Relaxed crystal structures

GaVO4 (P3121), relaxed in r2SCAN:
{"group": "P3_121", "cell": {"a": 5.261, "c": 11.616}, "sites": [["Ga", "3a", 0.4556, 0, "1/3"], ["V", "3b", 0.4545, 0, "5/6"], ["O", "6c", 0.4121, 0.2992, 0.3893], ["O", "6c", 0.4082, 0.2805, 0.8812]]}

GaVO4 (P2/c), relaxed in r2SCAN:
{"group": "P2/c", "cell": {"a": 11.448, "b": 5.135, "c": 9.067, "beta": 89.73}, "sites": [["Ga", "2e", 0, 0.9436, 0.25], ["V", "2f", 0.5, 0.5577, 0.25], ["V", "4g", 0.1655, 0.2816, 0.0235], ["Ga", "4g", 0.6661, 0.7782, 0.5228], ["O", "4g", 0.2833, 0.1129, 0.9583], ["O", "4g", 0.1196, 0.1545, 0.1876], ["O", "4g", 0.0547, 0.2596, 0.8992], ["O", "4g", 0.7938, 0.5994, 0.4542], ["O", "4g", 0.6127, 0.6385, 0.6954], ["O", "4g", 0.5462, 0.751, 0.391]]}

GaVO4 (Pa-3), relaxed in r2SCAN:
{"group": "Pa-3", "cell": {"a": 9.171}, "sites": [["Ga", "8c", 0.1414, 0.1414, 0.1414], ["V", "8c", 0.3621, 0.3621, 0.3621], ["O", "8c", 0.2564, 0.2564, 0.2564], ["O", "24d", 0.0013, 0.7428, 0.9342]]}

GaVO4 (F-43m), relaxed in r2SCAN:
{"group": "F-43m", "cell": {"a": 8.106}, "sites": [["Ga", "4a", 0, 0, 0], ["V", "4c", 0.25, 0.25, 0.25], ["O", "16e", 0.1292, 0.1292, 0.1292]]}

Ga4V2O11 (P21/c), relaxed in r2SCAN:
{"group": "P2_1/c", "cell": {"a": 5.792, "b": 5.233, "c": 14.38, "beta": 89.49}, "sites": [["Ga", "4e", 0.4024, 0.1382, 0.2], ["Ga", "4e", 0.0936, 0.6259, 0.1927], ["V", "4e", 0.1878, 0.2672, 0.001], ["O", "4e", 0.3622, 0.4733, 0.2409], ["O", "4e", 0.1269, 0.9631, 0.2315], ["O", "4e", 0.4026, 0.1628, 0.0751], ["O", "4e", 0.103, 0.5483, 0.071], ["O", "4e", 0.3153, 0.3099, 0.902], ["O", "2a", 0, 0, 0]]}

Ga4As2O11 (P21/c), relaxed in r2SCAN:
{"group": "P2_1/c", "cell": {"a": 5.769, "b": 5.119, "c": 14.484, "beta": 95.21}, "sites": [["Ga", "4e", 0.4036, 0.1147, 0.2011], ["Ga", "4e", 0.0458, 0.6049, 0.1833], ["As", "4e", 0.2129, 0.2392, 0.0069], ["O", "4e", 0.3478, 0.4516, 0.238], ["O", "4e", 0.1279, 0.9422, 0.2276], ["O", "4e", 0.431, 0.0975, 0.0751], ["O", "4e", 0.152, 0.5004, 0.0703], ["O", "4e", 0.249, 0.3165, 0.8975], ["O", "2a", 0, 0, 0]]}

GaVO4 (R3c), relaxed in r2SCAN:
{"group": "R3c", "cell": {"a": 15.877, "c": 7.42}, "sites": [["Ga", "18b", 0.04, 0.2235, 0], ["V", "18b", 0.1492, 0.4428, 0.241], ["O", "18b", -0.0001, 0.2401, 0.7778], ["O", "18b", 0.057, 0.1908, 0.4608], ["O", "18b", 0.0957, 0.3374, 0.1228], ["O", "18b", 0.189, 0.065, 0.1112]]}

GaVO4 (P21/c), relaxed in r2SCAN:
{"group": "P2_1/n", "cell": {"a": 5.897, "b": 7.598, "c": 8.446, "beta": 96}, "sites": [["Ga", "4e", 0.403, 0.8254, 0.055], ["V", "4e", 0.5753, 0.4561, 0.2718], ["O", "4e", 0.495, 0.6609, 0.2214], ["O", "4e", 0.8435, 0.4736, 0.3928], ["O", "4e", 0.6036, 0.3399, 0.1062], ["O", "4e", 0.3814, 0.3594, 0.3779]]}

GaVO4 (P212121), relaxed in r2SCAN:
{"group": "P2_12_12_1", "cell": {"a": 9.361, "b": 8.395, "c": 5.169}, "sites": [["Ga", "4a", 0.3956, 0.2051, 0.1012], ["V", "4a", 0.413, 0.8146, 0.8915], ["O", "4a", 0.3682, 1.0015, 0.9851], ["O", "4a", 0.2296, 0.2751, 0.2466], ["O", "4a", 0.536, 0.2049, 0.3459], ["O", "4a", 0.449, 0.3253, 0.8241]]}

GaVO4 (Cc), relaxed in r2SCAN:
{"group": "Cc", "cell": {"a": 5.151, "b": 9.549, "c": 8.206, "beta": 108.39}, "sites": [["Ga", "4a", 0.0625, 0.8385, 0.125], ["V", "4a", 0.4379, 0.9129, 0.8773], ["O", "4a", 0.2817, 0.9299, 0.3145], ["O", "4a", 0.9655, 0.6742, 0.203], ["O", "4a", 0.7548, 0.9405, 0.0212], ["O", "4a", 0.2498, 0.8139, 0.9724]]}

Ga4V2O11 (P213), relaxed in r2SCAN:
{"group": "P2_13", "cell": {"a": 9.904}, "sites": [["Ga", "12b", 0.7006, 0.4531, 0.5062], ["Ga", "4a", 0.1995, 0.1995, 0.1995], ["V", "4a", 0.4058, 0.4058, 0.4058], ["V", "4a", 0.9793, 0.9793, 0.9793], ["O", "12b", 0.4405, 0.6866, 0.635], ["O", "12b", 0.8688, 0.3953, 0.4858], ["O", "12b", 0.5743, 0.3731, 0.3984], ["O", "4a", 0.3047, 0.3047, 0.3047], ["O", "4a", 0.8874, 0.8874, 0.8874]]}

GaVO4 (P2/c), relaxed in HSEsol:
{"group": "P2/c", "cell": {"a": 11.56, "b": 5.24, "c": 9.285, "beta": 89.84}, "sites": [["Ga", "2e", 0, 0.951, 0.25], ["V", "2f", 0.5, 0.5496, 0.25], ["V", "4g", 0.1665, 0.2602, 0.0176], ["Ga", "4g", 0.6663, 0.7577, 0.5173], ["O", "4g", 0.2806, 0.0816, 0.9662], ["O", "4g", 0.1134, 0.1515, 0.175], ["O", "4g", 0.0628, 0.2423, 0.8911], ["O", "4g", 0.79, 0.5658, 0.4634], ["O", "4g", 0.606, 0.6388, 0.6847], ["O", "4g", 0.5536, 0.7354, 0.3819]]}
